Relaxed structures: P42/mnm MgF2(101) on Pnma SnSe(100)

3 cells of MgF2(101) on 4 of SnSe(100), with [010] along [001]; the film is strained by +0.5% and −0.2% in the plane and +0.0% along its normal. The learned potential PET-MAD placed the film on the substrate, for up to three pairs of terminations. DFT then relaxed up to 6 Å on each side of the interface, with the rest of the substrate held and the rest of the film rigid, and the same atoms of each slab alone.

The interface (96 F, 48 Mg, 32 Se and 32 Sn atoms), relaxed in r2SCAN+rVV10:
208
Lattice="0 4.6081 0 -16.4488 0 0 0 0 56" pbc="T T F"
Sn -13.381 4.126 6.892
Sn -9.268 4.126 6.892
Sn -5.156 4.126 6.892
Sn -1.044 4.126 6.892
Se -15.437 2.27 7.197
Se -11.324 2.27 7.197
Se -7.212 2.27 7.197
Se -3.1 2.27 7.197
Se -13.382 4.575 9.594
Se -9.27 4.575 9.594
Se -5.158 4.575 9.594
Se -1.046 4.575 9.594
Sn -15.439 1.81 9.896
Sn -11.327 1.81 9.896
Sn -7.215 1.81 9.896
Sn -3.103 1.81 9.896
Sn -13.365 2.869 12.656
Sn -9.252 2.869 12.656
Sn -5.14 2.869 12.656
Sn -1.028 2.869 12.656
Se -15.421 0.089 12.991
Se -11.309 0.089 12.991
Se -7.196 0.089 12.991
Se -3.084 0.089 12.991
Se -13.365 2.393 15.38
Se -9.252 2.393 15.38
Se -5.14 2.393 15.38
Se -1.028 2.393 15.38
Sn -15.421 0.565 15.716
Sn -11.309 0.565 15.716
Sn -7.196 0.565 15.716
Sn -3.084 0.565 15.716
Sn -13.365 4.043 18.399
Sn -9.252 4.043 18.399
Sn -5.14 4.043 18.399
Sn -1.028 4.043 18.399
Se -15.421 2.216 18.734
Se -11.309 2.216 18.734
Se -7.196 2.216 18.734
Se -3.084 2.216 18.734
Se -13.365 4.519 21.123
Se -9.252 4.519 21.123
Se -5.14 4.519 21.123
Se -1.028 4.519 21.123
Sn -15.421 1.739 21.459
Sn -11.309 1.739 21.459
Sn -7.196 1.739 21.459
Sn -3.084 1.739 21.459
Sn -13.358 2.785 24.234
Sn -5.149 2.798 24.236
Sn -1.024 2.806 24.167
Sn -9.257 2.789 24.288
Se -15.409 0.038 24.403
Se -3.095 0.044 24.373
Se -11.302 0.038 24.454
Se -7.205 0.041 24.499
Se -1.027 2.332 26.882
Se -13.389 2.299 26.961
Se -9.266 2.295 27.04
Se -5.108 2.309 26.977
Sn -15.453 0.405 27.105
Sn -3.049 0.42 27.072
Sn -11.334 0.416 27.162
Sn -7.178 0.454 27.195
F -14.274 0.498 29.904
F -8.83 0.461 29.918
F -3.318 0.52 29.936
F -6.089 1.016 29.941
F -0.553 0.964 29.897
F -11.565 1.056 29.928
Mg -9.975 1.815 30.637
Mg -15.472 1.785 30.667
Mg -4.529 1.816 30.656
Mg -12.729 4.309 30.655
Mg -7.267 4.305 30.672
Mg -1.763 4.306 30.66
F -13.833 2.788 31.328
F -8.336 2.77 31.326
F -2.872 2.796 31.321
F -11.078 3.34 31.311
F -5.61 3.332 31.327
F -0.129 3.3 31.329
F -1.645 0.485 32.447
F -9.886 1.03 32.443
F -12.623 0.475 32.451
F -7.149 0.47 32.465
F -15.354 1.003 32.453
F -4.403 1.024 32.45
Mg -13.743 1.915 33.158
Mg -8.27 1.913 33.162
Mg -2.785 1.915 33.154
Mg -11.003 4.192 33.152
Mg -5.526 4.19 33.16
Mg -0.04 4.181 33.16
F -12.138 2.787 33.914
F -6.659 2.783 33.916
F -1.181 2.787 33.917
F -14.886 3.308 33.92
F -9.399 3.322 33.913
F -3.918 3.318 33.915
F -16.428 0.481 34.937
F -10.945 0.482 34.936
F -5.463 0.481 34.94
F -13.685 1.008 34.937
F -8.207 1.013 34.942
F -2.72 1.009 34.934
Mg -12.083 1.898 35.702
Mg -6.6 1.898 35.702
Mg -1.117 1.898 35.702
Mg -14.825 4.202 35.702
Mg -9.342 4.202 35.702
Mg -3.859 4.202 35.702
F -15.979 2.808 36.467
F -10.496 2.808 36.467
F -5.013 2.808 36.467
F -13.236 3.289 36.47
F -7.753 3.289 36.47
F -2.27 3.289 36.47
F -14.749 0.506 37.46
F -9.266 0.506 37.46
F -3.783 0.506 37.46
F -12.006 0.988 37.463
F -6.523 0.988 37.463
F -1.04 0.988 37.463
Mg -15.902 1.898 38.228
Mg -10.42 1.898 38.228
Mg -4.937 1.898 38.228
Mg -13.161 4.202 38.227
Mg -7.678 4.202 38.227
Mg -2.196 4.202 38.227
F -14.316 2.808 38.992
F -8.833 2.808 38.992
F -3.35 2.808 38.992
F -11.572 3.289 38.995
F -6.09 3.289 38.995
F -0.607 3.289 38.995
F -13.086 0.506 39.986
F -7.603 0.506 39.986
F -2.12 0.506 39.986
F -15.826 0.988 39.989
F -10.343 0.988 39.989
F -4.86 0.988 39.989
Mg -14.239 1.898 40.753
Mg -8.756 1.898 40.753
Mg -3.273 1.898 40.753
Mg -11.498 4.202 40.753
Mg -6.015 4.202 40.753
Mg -0.532 4.202 40.753
F -12.652 2.808 41.518
F -7.17 2.808 41.518
F -1.687 2.808 41.518
F -15.392 3.289 41.521
F -9.909 3.289 41.521
F -4.426 3.289 41.521
F -11.422 0.506 42.511
F -5.939 0.506 42.511
F -0.457 0.506 42.511
F -14.162 0.988 42.514
F -8.679 0.988 42.514
F -3.196 0.988 42.514
Mg -12.576 1.898 43.279
Mg -7.093 1.898 43.279
Mg -1.61 1.898 43.279
Mg -15.318 4.202 43.278
Mg -9.835 4.202 43.278
Mg -4.352 4.202 43.278
F -10.989 2.808 44.044
F -5.506 2.808 44.044
F -0.023 2.808 44.044
F -13.729 3.289 44.047
F -8.246 3.289 44.047
F -2.763 3.289 44.047
F -15.254 0.494 45.053
F -9.771 0.494 45.053
F -4.288 0.494 45.053
F -12.513 0.997 45.054
F -7.03 0.997 45.054
F -1.547 0.997 45.054
Mg -16.401 1.878 45.816
Mg -10.918 1.878 45.816
Mg -5.435 1.878 45.816
Mg -13.66 4.221 45.817
Mg -8.177 4.221 45.817
Mg -2.694 4.221 45.817
F -14.806 2.8 46.526
F -9.323 2.8 46.526
F -3.84 2.8 46.526
F -12.064 3.296 46.526
F -6.581 3.296 46.526
F -1.098 3.296 46.526
F -13.573 0.492 47.65
F -8.09 0.492 47.65
F -2.607 0.492 47.65
F -16.315 1 47.651
F -10.832 1 47.651
F -5.349 1 47.651
Mg -14.682 2.026 48.315
Mg -9.199 2.026 48.315
Mg -3.716 2.026 48.315
Mg -11.939 4.071 48.313
Mg -6.456 4.071 48.313
Mg -0.973 4.071 48.313
F -13.15 2.814 49.098
F -7.668 2.814 49.098
F -2.185 2.814 49.098
F -15.89 3.287 49.101
F -10.407 3.287 49.101
F -4.924 3.287 49.101

The strained slab of P42/mnm MgF2(101) alone (96 F and 48 Mg atoms), relaxed in r2SCAN+rVV10:
144
Lattice="0 4.6081 0 -16.4488 0 0 0 0 33.6" pbc="T T F"
F -14.276 0.472 7.196
F -8.793 0.472 7.196
F -3.31 0.472 7.196
F -11.535 0.959 7.196
F -6.051 0.958 7.197
F -0.569 0.959 7.197
Mg -15.479 1.737 7.967
Mg -9.996 1.737 7.967
Mg -4.513 1.737 7.967
Mg -12.737 4.301 7.966
Mg -7.254 4.301 7.967
Mg -1.771 4.301 7.966
F -13.839 2.764 8.633
F -8.356 2.763 8.632
F -2.873 2.763 8.632
F -11.099 3.274 8.633
F -5.615 3.275 8.632
F -0.132 3.275 8.633
F -12.612 0.459 9.76
F -7.129 0.459 9.76
F -1.646 0.459 9.76
F -15.353 0.971 9.76
F -9.87 0.971 9.761
F -4.387 0.971 9.76
Mg -13.75 1.889 10.463
Mg -8.267 1.889 10.463
Mg -2.784 1.889 10.463
Mg -11.008 4.149 10.463
Mg -5.525 4.149 10.463
Mg -0.043 4.149 10.463
F -12.151 2.761 11.229
F -6.668 2.76 11.229
F -1.185 2.761 11.229
F -14.892 3.277 11.229
F -9.41 3.277 11.229
F -3.927 3.277 11.229
F -16.434 0.452 12.244
F -10.951 0.452 12.244
F -5.468 0.452 12.244
F -13.692 0.977 12.244
F -8.209 0.977 12.244
F -2.726 0.977 12.244
Mg -12.091 1.867 13.009
Mg -6.608 1.867 13.009
Mg -1.125 1.867 13.009
Mg -14.833 4.171 13.009
Mg -9.35 4.171 13.009
Mg -3.867 4.171 13.009
F -15.988 2.777 13.774
F -10.505 2.777 13.774
F -5.022 2.777 13.774
F -13.244 3.258 13.777
F -7.761 3.258 13.777
F -2.278 3.258 13.777
F -14.757 0.475 14.767
F -9.274 0.475 14.767
F -3.792 0.475 14.767
F -12.014 0.956 14.771
F -6.531 0.956 14.771
F -1.048 0.956 14.771
Mg -15.911 1.867 15.535
Mg -10.428 1.867 15.535
Mg -4.945 1.867 15.535
Mg -13.17 4.171 15.534
Mg -7.687 4.171 15.534
Mg -2.204 4.171 15.534
F -14.324 2.777 16.299
F -8.841 2.777 16.299
F -3.358 2.777 16.299
F -11.581 3.258 16.302
F -6.098 3.258 16.302
F -0.615 3.258 16.302
F -13.094 0.475 17.293
F -7.611 0.475 17.293
F -2.128 0.475 17.293
F -15.834 0.956 17.296
F -10.351 0.956 17.296
F -4.868 0.956 17.296
Mg -14.247 1.867 18.061
Mg -8.764 1.867 18.061
Mg -3.281 1.867 18.061
Mg -11.506 4.171 18.06
Mg -6.023 4.171 18.06
Mg -0.54 4.171 18.06
F -12.661 2.777 18.825
F -7.178 2.777 18.825
F -1.695 2.777 18.825
F -15.4 3.258 18.828
F -9.917 3.258 18.828
F -4.434 3.258 18.828
F -11.431 0.475 19.819
F -5.948 0.475 19.819
F -0.465 0.475 19.819
F -14.17 0.956 19.822
F -8.687 0.956 19.822
F -3.204 0.956 19.822
Mg -12.584 1.867 20.586
Mg -7.101 1.867 20.586
Mg -1.618 1.867 20.586
Mg -15.326 4.171 20.586
Mg -9.843 4.171 20.586
Mg -4.36 4.171 20.586
F -10.997 2.777 21.351
F -5.514 2.777 21.351
F -0.031 2.777 21.351
F -13.737 3.258 21.354
F -8.254 3.258 21.354
F -2.771 3.258 21.354
F -15.262 0.462 22.361
F -9.779 0.462 22.361
F -4.296 0.462 22.361
F -12.521 0.966 22.361
F -7.038 0.966 22.361
F -1.555 0.966 22.361
Mg -16.409 1.846 23.123
Mg -10.926 1.846 23.123
Mg -5.444 1.846 23.123
Mg -13.668 4.189 23.124
Mg -8.185 4.189 23.124
Mg -2.702 4.189 23.124
F -14.814 2.769 23.833
F -9.331 2.769 23.833
F -3.848 2.769 23.833
F -12.072 3.265 23.833
F -6.589 3.265 23.833
F -1.106 3.265 23.833
F -13.582 0.46 24.957
F -8.099 0.46 24.957
F -2.616 0.46 24.957
F -16.323 0.969 24.958
F -10.84 0.969 24.958
F -5.357 0.969 24.958
Mg -14.69 1.995 25.623
Mg -9.207 1.995 25.623
Mg -3.724 1.995 25.623
Mg -11.947 4.039 25.62
Mg -6.464 4.039 25.62
Mg -0.981 4.039 25.62
F -13.159 2.783 26.405
F -7.676 2.783 26.405
F -2.193 2.783 26.405
F -15.898 3.255 26.408
F -10.415 3.255 26.408
F -4.932 3.255 26.408
